Relaxed crystal structures

YMnC2 (Amm2), relaxed in r2SCAN:
{"group": "Amm2", "cell": {"a": 3.623, "b": 4.636, "c": 6.084}, "sites": [["Y", "2a", 0, 0, 0], ["Mn", "2b", 0.5, 0, 0.5966], ["C", "4e", 0.5, 0.1524, 0.2862]]}

YMnC2 (Amm2), relaxed in PBEsol:
{"group": "Amm2", "cell": {"a": 3.613, "b": 4.559, "c": 5.868}, "sites": [["Y", "2a", 0, 0, 0], ["Mn", "2b", 0.5, 0, 0.5986], ["C", "4e", 0.5, 0.1565, 0.2836]]}

VC7S2 (P3), relaxed in r2SCAN:
{"group": "P3", "cell": {"a": 6.48, "c": 13.742}, "sites": [["V", "1a", 0, 0, 0], ["V", "3d", 0.5, 0, 0], ["S", "1c", "2/3", "1/3", 0.1068], ["S", "3d", 0.1666, 0.3333, 0.1066], ["S", "1c", "2/3", "1/3", 0.8935], ["S", "3d", 0.1667, 0.3332, 0.8934], ["C", "1a", 0, 0, 0.371], ["C", "3d", 0.1429, 0.4286, 0.3711], ["C", "3d", 0.8572, 0.5715, 0.3708], ["C", "1b", "1/3", "2/3", 0.3711], ["C", "3d", 0.4762, 0.0952, 0.3708], ["C", "3d", 0.1905, 0.2381, 0.371], ["C", "1a", 0, 0, 0.6295], ["C", "3d", 0.1429, 0.4286, 0.6291], ["C", "3d", 0.8571, 0.5714, 0.6291], ["C", "1c", "2/3", "1/3", 0.6289], ["C", "3d", 0.8095, 0.7619, 0.6293], ["C", "3d", 0.5238, 0.9048, 0.6291]]}

CaFeC2 (Amm2), relaxed in r2SCAN:
{"group": "Amm2", "cell": {"a": 3.833, "b": 4.599, "c": 5.964}, "sites": [["Ca", "2a", 0, 0, 0], ["Fe", "2b", 0.5, 0, 0.6077], ["C", "4e", 0.5, 0.1484, 0.289]]}

Y2Fe2C2H (Pmmm), relaxed in r2SCAN:
{"group": "Pmmm", "cell": {"a": 3.713, "b": 3.728, "c": 6.831}, "sites": [["Y", "2q", 0, 0, 0.2516], ["Fe", "1f", 0.5, 0.5, 0], ["Fe", "1h", 0.5, 0.5, 0.5], ["C", "1e", 0, 0.5, 0], ["C", "1d", 0.5, 0, 0.5], ["H", "1g", 0, 0.5, 0.5]]}

ScMnC2 (Amm2), relaxed in r2SCAN:
{"group": "Amm2", "cell": {"a": 3.255, "b": 4.561, "c": 5.959}, "sites": [["Sc", "2a", 0, 0, 0], ["Mn", "2b", 0.5, 0, 0.5924], ["C", "4e", 0.5, 0.1542, 0.2797]]}

ScMnC2 (P63/mmc), relaxed in r2SCAN:
{"group": "P6_3/mmc", "cell": {"a": 3.336, "c": 8.828}, "sites": [["Sc", "2a", 0, 0, 0], ["Mn", "2c", "1/3", "2/3", 0.25], ["C", "4f", "1/3", "2/3", 0.6658]]}

MgFeC2 (P63/mmc), relaxed in r2SCAN:
{"group": "P6_3/mmc", "cell": {"a": 3.294, "c": 8.772}, "sites": [["Mg", "2a", 0, 0, 0], ["Fe", "2c", "1/3", "2/3", 0.25], ["C", "4f", "1/3", "2/3", 0.6676]]}

LiLa7Fe6C14 (Amm2), relaxed in r2SCAN:
{"group": "Amm2", "cell": {"a": 4.1, "b": 32.27, "c": 6.087}, "sites": [["La", "2a", 0, 0, 0], ["La", "4d", 0, 0.1436, 0.025], ["La", "4d", 0, 0.2848, 0.0236], ["La", "4d", 0, 0.4259, 0.013], ["Li", "2b", 0.5, 0, 0.6153], ["Fe", "4e", 0.5, 0.1441, 0.6157], ["Fe", "4e", 0.5, 0.2862, 0.6165], ["Fe", "4e", 0.5, 0.4286, 0.618], ["C", "4e", 0.5, 0.0208, 0.271], ["C", "4e", 0.5, 0.1212, 0.3054], ["C", "4e", 0.5, 0.1647, 0.3111], ["C", "4e", 0.5, 0.2631, 0.3032], ["C", "4e", 0.5, 0.3064, 0.3115], ["C", "4e", 0.5, 0.4047, 0.2982], ["C", "4e", 0.5, 0.4471, 0.3122]]}

CaYMnFeC4 (Pmm2), relaxed in r2SCAN:
{"group": "Pmm2", "cell": {"a": 3.671, "b": 4.599, "c": 6.022}, "sites": [["Ca", "1a", 0, 0, 0], ["Y", "1b", 0, 0.5, 0.5023], ["Mn", "1c", 0.5, 0, 0.6021], ["Fe", "1d", 0.5, 0.5, 0.1008], ["C", "2h", 0.5, 0.152, 0.2893], ["C", "2h", 0.5, 0.35, 0.7942]]}

Sc2CrFeC4 (P-6m2), relaxed in r2SCAN:
{"group": "P-6m2", "cell": {"a": 3.297, "c": 8.865}, "sites": [["Sc", "2g", 0, 0, 0.2558], ["Cr", "1c", "1/3", "2/3", 0], ["Fe", "1f", "2/3", "1/3", 0.5], ["C", "2i", "2/3", "1/3", 0.0856], ["C", "2h", "1/3", "2/3", 0.4174]]}
